Relaxed structures from a DFT study of Ar on Au's site in Au (Fm-3m)

They can include metastable forms and reference structures, such as a clean host or a free molecule. Learned potentials proposed many of the starting structures, and made any amorphous part.

A periodic cell (ArAu215), relaxed in r2SCAN:
216
Lattice="0 12.3734 12.3734 12.3734 0 12.3734 12.3734 12.3734 0" pbc="T T T"
Ar 0 0 0
Au 2.134 2.134 0
Au 4.166 4.166 0
Au 6.187 6.187 0
Au 8.207 8.207 0
Au 10.239 10.239 0
Au 2.134 0 2.134
Au 0 2.134 2.134
Au 4.142 2.072 2.072
Au 2.072 4.142 2.072
Au 10.301 8.232 2.072
Au 12.373 10.239 2.134
Au 8.232 10.301 2.072
Au 10.239 12.373 2.134
Au 2.072 2.072 4.142
Au 4.128 4.128 4.128
Au 6.187 6.187 4.126
Au 8.245 8.245 4.128
Au 10.301 10.301 4.142
Au 12.373 12.373 4.077
Au 4.166 0 4.166
Au 0 4.166 4.166
Au 12.373 8.207 4.166
Au 8.207 12.373 4.166
Au 6.187 0 6.187
Au 6.187 4.126 6.187
Au 0 6.187 6.187
Au 4.126 6.187 6.187
Au 8.248 6.187 6.187
Au 12.373 6.187 6.187
Au 6.187 8.248 6.187
Au 10.307 8.249 6.195
Au 14.439 8.249 6.195
Au 8.249 10.307 6.195
Au 12.373 10.319 6.184
Au 16.498 10.307 6.195
Au 6.187 12.373 6.187
Au 10.319 12.373 6.184
Au 14.428 12.373 6.184
Au 8.249 14.439 6.195
Au 12.373 14.428 6.184
Au 16.498 14.439 6.195
Au 10.307 16.498 6.195
Au 14.439 16.498 6.195
Au 8.207 0 8.207
Au 10.301 2.072 8.232
Au 8.245 4.128 8.245
Au 12.373 4.166 8.207
Au 6.187 6.187 8.248
Au 10.307 6.195 8.249
Au 14.439 6.195 8.249
Au 0 8.207 8.207
Au 4.128 8.245 8.245
Au 2.072 10.301 8.232
Au 6.195 10.307 8.249
Au 18.552 10.307 8.249
Au 4.166 12.373 8.207
Au 6.195 14.439 8.249
Au 18.552 14.439 8.249
Au 10.307 18.552 8.249
Au 14.439 18.552 8.249
Au 8.251 8.251 8.251
Au 12.373 8.253 8.253
Au 16.496 8.251 8.251
Au 10.314 10.314 8.252
Au 14.433 10.314 8.252
Au 8.253 12.373 8.253
Au 12.373 12.373 8.25
Au 16.494 12.373 8.253
Au 10.314 14.433 8.252
Au 14.433 14.433 8.252
Au 8.251 16.496 8.251
Au 12.373 16.494 8.253
Au 16.496 16.496 8.251
Au 10.239 0 10.239
Au 12.373 2.134 10.239
Au 0 10.239 10.239
Au 2.134 12.373 10.239
Au 8.232 2.072 10.301
Au 10.301 4.142 10.301
Au 8.249 6.195 10.307
Au 12.373 6.184 10.319
Au 16.498 6.195 10.307
Au 2.072 8.232 10.301
Au 6.195 8.249 10.307
Au 18.552 8.249 10.307
Au 10.314 8.252 10.314
Au 14.433 8.252 10.314
Au 4.142 10.301 10.301
Au 8.252 10.314 10.314
Au 12.373 10.313 10.313
Au 16.495 10.314 10.314
Au 6.184 12.373 10.319
Au 10.313 12.373 10.313
Au 14.434 12.373 10.313
Au 18.563 12.373 10.319
Au 8.252 14.433 10.314
Au 12.373 14.434 10.313
Au 16.495 14.433 10.314
Au 6.195 16.498 10.307
Au 10.314 16.495 10.314
Au 14.433 16.495 10.314
Au 18.552 16.498 10.307
Au 8.249 18.552 10.307
Au 12.373 18.563 10.319
Au 16.498 18.552 10.307
Au 10.239 2.134 12.373
Au 12.373 4.077 12.373
Au 8.207 4.166 12.373
Au 6.187 6.187 12.373
Au 10.319 6.184 12.373
Au 14.428 6.184 12.373
Au 4.166 8.207 12.373
Au 8.253 8.253 12.373
Au 12.373 8.25 12.373
Au 16.494 8.253 12.373
Au 2.134 10.239 12.373
Au 6.184 10.319 12.373
Au 10.313 10.313 12.373
Au 14.434 10.313 12.373
Au 18.563 10.319 12.373
Au 4.077 12.373 12.373
Au 8.25 12.373 12.373
Au 12.373 12.373 12.373
Au 16.496 12.373 12.373
Au 20.67 12.373 12.373
Au 6.184 14.428 12.373
Au 10.313 14.434 12.373
Au 14.434 14.434 12.373
Au 18.563 14.428 12.373
Au 8.253 16.494 12.373
Au 12.373 16.496 12.373
Au 16.494 16.494 12.373
Au 10.319 18.563 12.373
Au 14.428 18.563 12.373
Au 12.373 20.67 12.373
Au 8.249 6.195 14.439
Au 12.373 6.184 14.428
Au 16.498 6.195 14.439
Au 6.195 8.249 14.439
Au 18.552 8.249 14.439
Au 10.314 8.252 14.433
Au 14.433 8.252 14.433
Au 8.252 10.314 14.433
Au 12.373 10.313 14.434
Au 16.495 10.314 14.433
Au 6.184 12.373 14.428
Au 10.313 12.373 14.434
Au 14.434 12.373 14.434
Au 18.563 12.373 14.428
Au 8.252 14.433 14.433
Au 12.373 14.434 14.434
Au 16.495 14.433 14.433
Au 20.605 14.446 14.446
Au 6.195 16.498 14.439
Au 10.314 16.495 14.433
Au 14.433 16.495 14.433
Au 18.552 16.498 14.439
Au 22.675 16.515 14.446
Au 8.249 18.552 14.439
Au 12.373 18.563 14.428
Au 16.498 18.552 14.439
Au 14.446 20.605 14.446
Au 16.515 22.675 14.446
Au 10.307 6.195 16.498
Au 14.439 6.195 16.498
Au 8.251 8.251 16.496
Au 12.373 8.253 16.494
Au 16.496 8.251 16.496
Au 6.195 10.307 16.498
Au 10.314 10.314 16.495
Au 14.433 10.314 16.495
Au 18.552 10.307 16.498
Au 8.253 12.373 16.494
Au 12.373 12.373 16.496
Au 16.494 12.373 16.494
Au 6.195 14.439 16.498
Au 10.314 14.433 16.495
Au 14.433 14.433 16.495
Au 18.552 14.439 16.498
Au 22.675 14.446 16.515
Au 8.251 16.496 16.496
Au 12.373 16.494 16.494
Au 16.496 16.496 16.496
Au 20.619 16.502 16.502
Au 10.307 18.552 16.498
Au 14.439 18.552 16.498
Au 18.56 18.56 16.499
Au 16.502 20.619 16.502
Au 14.446 22.675 16.515
Au 10.307 8.249 18.552
Au 14.439 8.249 18.552
Au 8.249 10.307 18.552
Au 12.373 10.319 18.563
Au 16.498 10.307 18.552
Au 10.319 12.373 18.563
Au 14.428 12.373 18.563
Au 8.249 14.439 18.552
Au 12.373 14.428 18.563
Au 16.498 14.439 18.552
Au 10.307 16.498 18.552
Au 14.439 16.498 18.552
Au 18.56 16.499 18.56
Au 16.499 18.56 18.56
Au 20.621 18.56 18.56
Au 18.56 20.621 18.56
Au 14.446 14.446 20.605
Au 16.502 16.502 20.619
Au 18.56 18.56 20.621
Au 20.619 20.619 20.619
Au 22.675 22.675 20.605
Au 12.373 12.373 20.67
Au 16.515 14.446 22.675
Au 14.446 16.515 22.675
Au 22.675 20.605 22.675
Au 20.605 22.675 22.675
